Relaxed structures: amorphous La50Nb50 oxide

A learned potential made each cell by melting and quenching, and DFT then relaxed it at 0 K.

A cell of the glass, with its volume free (La17Nb17O68), relaxed in r2SCAN+rVV10:
102
Lattice="11.4514 0 0 0 11.4514 0 0 0 11.4514" pbc="T T T"
La 10.319 6.776 0.034
Nb 2.488 1.278 0.165
O 8.012 5.902 0.155
O 3.638 7.132 0.243
O 0.823 5.121 0.431
O 11.245 10.295 0.404
O 2.829 9.81 0.516
La 5.877 1.018 0.601
O 8.091 11.34 0.992
O 0.891 1.455 1.269
O 5.895 3.565 1.324
O 5.334 9.977 1.355
O 3.695 1.034 1.651
La 8.287 3.998 1.745
O 0.377 7.761 1.786
O 3.618 4.835 2.021
O 6.05 6.207 2.04
O 9.387 8.339 1.955
O 9.589 2.03 2.098
Nb 11.404 9.615 2.094
O 9.927 5.658 2.232
La 6.983 8.45 2.221
La 1.755 6.03 2.51
Nb 8.448 0.479 2.703
Nb 5.319 4.672 2.835
O 1.397 10.366 2.911
O 10.369 11.111 2.867
O 6.889 1.434 3.002
O 3.334 7.996 2.997
La 3.635 10.561 3.056
Nb 9.906 7.109 3.432
La 0.34 1.695 3.568
O 1.043 4.016 3.658
O 7.109 4.269 3.789
O 8.096 10.31 3.865
O 8.205 7.041 4.147
O 4.587 3.384 4.186
O 10.734 8.906 4.177
O 5.517 9.008 4.208
O 2.638 1.185 4.397
O 5.297 6.122 4.507
O 11.345 6.318 4.473
Nb 4.099 7.655 4.644
O 9.261 1.074 4.659
Nb 9.955 10.67 4.925
O 2.57 6.551 5.161
Nb 3.603 2.348 5.444
La 7.285 2.308 5.444
Nb 1.003 4.519 5.524
O 0.09 11.401 5.516
Nb 7.037 5.541 5.552
O 3.057 9.26 5.552
O 8.56 4.459 5.87
O 5.136 1.478 6.048
O 0.22 2.925 6.014
O 2.793 4.13 6.015
La 0.835 8.02 6.053
La 6.953 9.223 6.129
O 9.333 9.829 6.437
O 5.914 4.49 6.587
O 4.845 7.737 6.644
O 7.447 0.191 6.679
O 7.54 6.877 6.727
O 0.504 5.65 6.925
O 10.278 7.628 7.231
O 2.828 1.952 7.256
Nb 3.688 9.253 7.438
La 3.875 5.73 7.523
O 5.322 10.228 7.505
La 0.726 0.995 7.728
La 9.62 5.478 7.708
O 8.057 2.394 7.919
O 2.422 7.878 7.943
O 2.654 10.763 7.949
O 0.062 9.936 7.975
Nb 8.122 0.254 8.396
La 4.568 0.898 8.383
Nb 9.957 8.975 8.436
O 8.186 9.819 8.7
O 9.898 0.546 8.932
O 7.81 4.868 9.204
O 8.68 7.367 9.346
O 2.558 4.998 9.35
Nb 7.339 3.109 9.505
O 5.472 6.093 9.486
O 11.008 5.469 9.627
O 4.047 9.106 9.619
O 6.84 0.803 9.651
O 0.125 2.774 9.694
O 5.499 3.116 9.752
O 10.915 8.465 9.988
La 1.531 9.585 9.963
O 1.325 0.463 10.223
Nb 0.978 4.363 10.171
Nb 7.136 6.715 10.17
O 4.077 0.659 10.602
O 8.28 2.691 11.075
O 2.574 3.054 11.111
La 4.259 4.82 11.175
O 6.377 8.129 11.197
La 10.477 1.1 11.299
Nb 4.34 8.801 11.433

A cell of the glass, with its volume free (La17Nb17O68), relaxed in r2SCAN+rVV10:
102
Lattice="11.3591 0 0 0 11.3591 0 0 0 11.3591" pbc="T T T"
O 0.872 3.281 0.065
Nb 2.757 7.998 0.149
O 9.631 3.487 0.452
O 10.804 1.03 0.842
O 5.163 2.091 0.896
La 8.147 5.12 1.087
O 2.276 9.674 1.097
La 4.484 11.135 1.19
La 8.612 11.145 1.167
O 5.434 5.097 1.331
O 10.526 9.485 1.288
O 6.02 8.756 1.619
O 8.729 7.194 1.77
Nb 4.43 3.515 1.851
O 3.158 7.407 1.868
La 11.244 2.995 2.235
O 2.665 3.122 2.262
O 8.675 1.785 2.61
Nb 9.876 8.36 2.613
O 6.356 0.227 2.909
O 2.913 0.159 3.092
O 9.394 4.382 3.093
La 5.39 6.934 3.103
O 5.707 2.957 3.285
O 0.183 7.852 3.337
La 2.091 9.179 3.406
O 0.865 4.939 3.471
O 8.98 9.793 3.456
Nb 7.163 1.756 3.608
O 3.937 4.898 3.636
O 6.91 5.347 3.942
Nb 2.312 4.063 4.261
O 4.27 8.727 4.332
O 1.042 2.366 4.405
O 9.293 6.775 4.409
Nb 2.467 0.901 4.749
Nb 8.634 4.921 4.681
O 7.028 8.065 4.718
O 3.537 2.624 4.929
La 6.134 10.205 5.048
O 1.087 10.859 5.034
O 7.593 3.166 5.136
O 7.636 0.672 5.164
La 0.208 6.45 5.341
La 10.007 10.932 5.404
O 3.991 0.073 5.532
La 5.368 4.065 5.648
O 2.047 8.037 5.674
O 4.698 6.333 5.784
Nb 8.434 7.82 5.948
O 10.089 4.594 5.961
O 1.959 4.772 5.993
O 10.319 8.467 5.951
Nb 3.945 7.941 6.114
O 9.608 1.759 6.515
O 7.834 6.068 6.497
O 8.04 9.622 6.516
O 5.524 1.765 6.746
O 2.161 1.434 6.848
Nb 7.78 1.878 6.847
O 5.145 9.171 6.914
La 0.26 2.874 7.155
Nb 3.917 0.945 7.492
La 1.001 9.42 7.543
O 10.578 10.774 7.555
O 3.034 10.509 7.705
O 7.272 3.377 7.808
O 3.376 7.817 7.996
O 7.52 0.593 8.134
O 0.421 6.827 8.136
O 9.186 7.558 8.391
O 4.932 5.074 8.732
La 8.3 5.237 8.694
O 1.692 3.72 8.829
La 2.488 5.8 8.799
La 8.675 10.009 8.798
O 3.804 2.166 8.945
Nb 4.259 9.459 8.927
O 4.948 11.259 8.923
O 10.004 3.424 8.994
O 6.175 8.91 9.251
O 0.568 1.464 9.628
Nb 10.718 7.323 9.643
O 10.861 9.195 9.75
O 2.406 9.32 9.798
La 6.308 1.661 9.96
O 8.894 1.064 10.372
Nb 2.245 2.588 10.351
Nb 10.313 2.315 10.496
O 6.83 4.093 10.516
Nb 5.224 5.19 10.527
O 9.704 6.043 10.537
O 3.887 6.678 10.603
O 1.173 7.145 10.785
O 6.631 6.671 10.867
O 4.48 9.19 10.978
O 3.707 3.939 11.063
O 8.269 9.177 11.06
La 0.784 10.805 11.098
O 2.727 0.963 11.188
Nb 6.521 8.592 11.159
O 6.512 11.13 11.328

A cell of the glass, with its volume free (La17Nb17O68), relaxed in r2SCAN+rVV10:
102
Lattice="11.4378 0 0 0 11.4378 0 0 0 11.4378" pbc="T T T"
O 4.803 4.976 0.035
O 6.27 7.981 0.041
Nb 9.698 11.396 0.137
O 0.026 7.783 0.188
O 10.146 1.743 0.282
O 6.067 11.061 0.381
O 5.013 2.254 0.459
La 2.762 3.571 0.45
O 7.829 2.674 0.695
Nb 6.269 3.972 0.672
Nb 1.931 7.101 0.743
O 2.314 9.165 0.652
O 7.664 5.366 0.846
O 1.168 5.364 0.899
O 9.118 8.346 0.949
Nb 7.598 7.235 1.081
La 10.296 4.047 1.39
La 4.659 9.003 1.434
La 1.493 11.245 1.498
O 8.612 11.206 1.586
O 10.864 10.202 1.692
O 0.978 2.311 1.808
O 3.422 6.957 1.875
O 3.917 11.392 1.907
La 6.752 1.051 2.158
Nb 10.701 8.282 2.341
O 6.055 3.477 2.446
O 9.938 6.455 2.541
O 6.752 7.571 2.645
O 1.005 7.707 2.589
O 2.91 3.848 2.774
O 8.555 1.709 3.485
O 8.967 4.241 3.466
O 0.186 4.317 3.493
Nb 1.36 2.849 3.582
O 5.06 9.726 3.723
O 2.094 10.428 3.825
Nb 3.777 11.183 3.824
La 2.381 6.037 3.959
O 10.294 8.894 4.009
O 2.932 1.508 4.113
La 9.939 11.306 4.053
O 5.587 0.76 4.397
O 0.339 1.446 4.394
La 4.684 3.222 4.424
O 4.708 5.47 4.514
Nb 9.987 5.676 4.462
O 7.825 10.479 4.872
Nb 8.599 2.928 4.95
La 6.182 7.008 4.952
O 0.135 6.497 5.076
O 8.715 6.771 5.169
O 2.277 3.954 5.305
O 3.513 7.602 5.346
O 6.898 3.185 5.625
Nb 6.221 10.768 5.628
O 9.867 4.198 5.815
O 9.356 1.507 5.915
O 3.887 10.823 5.928
La 1.563 0.349 6.255
O 5.718 9.03 6.3
O 10.857 10.686 6.272
La 10.94 8.299 6.501
Nb 3.616 8.944 6.54
O 4.047 2.474 6.65
O 1.8 9.332 6.905
Nb 2.604 3.787 7.209
O 6.792 6.047 7.189
O 6.732 0.088 7.271
O 8.672 8.803 7.457
O 1.356 2.428 7.627
La 9.187 0.117 7.703
O 1.401 5.142 7.68
O 9.801 6.266 7.756
La 5.939 2.77 7.917
Nb 8.11 7.095 8.007
La 10.795 4.115 8.114
O 8.359 2.6 8.337
O 3.917 8.336 8.278
O 4.071 4.439 8.353
O 1.982 0.102 8.628
O 10.717 1.471 8.87
O 6.621 7.875 9.025
O 11.319 8.465 8.959
O 5.26 0.973 9.426
La 4.825 6.374 9.411
La 2.121 9.336 9.622
La 6.515 10.037 9.586
Nb 0.958 1.308 9.658
O 8.811 6.96 10.031
O 6.774 3.623 10.105
O 8.344 0.645 10.209
Nb 8.501 2.645 10.227
O 1.208 3.088 10.167
O 9.24 9.872 10.239
O 9.776 4.006 10.365
Nb 10.133 8.21 10.352
O 2.758 7.04 10.488
O 4.246 10.106 10.459
O 0.262 11.224 10.804
Nb 4.522 0.574 11.039
O 2.626 1.055 11.126

A cell of the glass, with its volume free (La17Nb17O68), relaxed in r2SCAN+rVV10:
102
Lattice="11.5698 0 0 0 11.5698 0 0 0 11.5698" pbc="T T T"
O 2.139 7.494 0.146
O 6.918 10.346 0.078
Nb 5.435 11.458 0.111
O 2.811 2.134 0.629
Nb 1.103 2.733 0.601
La 11.465 6.154 0.707
O 3.663 5.316 0.763
O 5.042 7.774 0.904
O 5.76 1.473 1.081
O 0.301 10.419 1.235
O 8.604 2.243 1.602
O 9.106 8.071 1.6
O 6.832 4.773 1.653
Nb 8.191 6.112 1.677
La 2.587 9.433 1.67
O 0.12 1.599 1.774
O 0.839 4.227 1.782
O 4.996 10.539 2.071
La 7.158 9.409 2.344
O 9.327 10.96 2.294
O 9.752 5.497 2.461
O 0.652 7.462 2.619
O 4.59 3.555 2.671
Nb 11.058 11.397 2.655
La 4.941 5.988 2.857
La 6.735 2.443 3.014
O 7.07 7.075 3.029
O 3.249 7.635 3.15
O 2.805 10.988 3.407
La 11.123 3.409 3.559
O 6.743 0.155 3.781
O 2.775 4.986 3.826
Nb 1.829 6.619 3.934
La 10.241 7.798 3.914
Nb 4.738 11.058 3.881
O 11.518 10.146 4.009
Nb 3.458 3.074 4.116
O 8.807 3.183 4.078
O 10.823 1.063 4.225
O 4.492 1.455 4.242
O 1.758 2.329 4.233
O 8.435 9.153 4.355
O 5.581 9.46 4.45
O 0.134 5.697 4.568
O 6.597 3.893 5.047
La 8.696 11.421 5.024
La 1.5 0.154 5.341
O 8.689 5.909 5.374
O 5.082 6.093 5.358
O 1.924 7.342 5.63
Nb 8.533 4.111 5.658
La 6.937 7.829 5.672
O 3.705 10.808 5.724
O 3.922 3.638 5.858
O 10.433 3.74 6.124
O 10.553 8.032 6.42
Nb 5.607 4.613 6.544
O 8.716 1.812 6.567
O 8.319 9.993 6.841
La 0.172 5.926 6.911
O 11.257 0.496 6.981
O 6.154 0.237 7.116
O 5.383 8.759 7.171
Nb 4.817 10.529 7.19
O 2.554 1.515 7.319
Nb 10.474 2.095 7.299
O 7.508 4.11 7.388
La 3.543 7.202 7.394
O 2.475 5.036 7.55
Nb 9.432 8.835 7.715
Nb 3.046 3.225 7.846
O 5.775 6.013 7.76
O 5.074 3.283 7.949
O 0.536 3.194 7.99
O 8.23 7.482 8.102
O 1.224 7.599 8.274
La 7.012 1.839 8.464
O 3.61 10.518 8.514
O 9.754 2.426 9.009
O 10.411 5.228 8.964
O 10.032 9.735 9.175
La 7.611 5.617 9.399
O 3.181 2.973 9.644
Nb 11.327 3.786 9.675
O 3.456 7.701 9.653
La 2.535 0.527 9.878
Nb 1.423 8.276 10.004
O 5.314 0.917 10.08
O 1.285 10.071 10.124
O 5.442 5.649 10.442
O 0.608 1.944 10.493
O 7.368 3.13 10.502
O 1.068 4.549 10.747
O 11.289 7.86 10.733
O 9.113 0.581 10.93
Nb 4.135 6.768 11.254
Nb 8.872 2.313 11.408
O 10.334 3.585 11.42
O 8.612 6.13 11.433
La 9.923 9.855 11.436
La 4.859 3.423 11.508
O 3.664 10.784 11.492
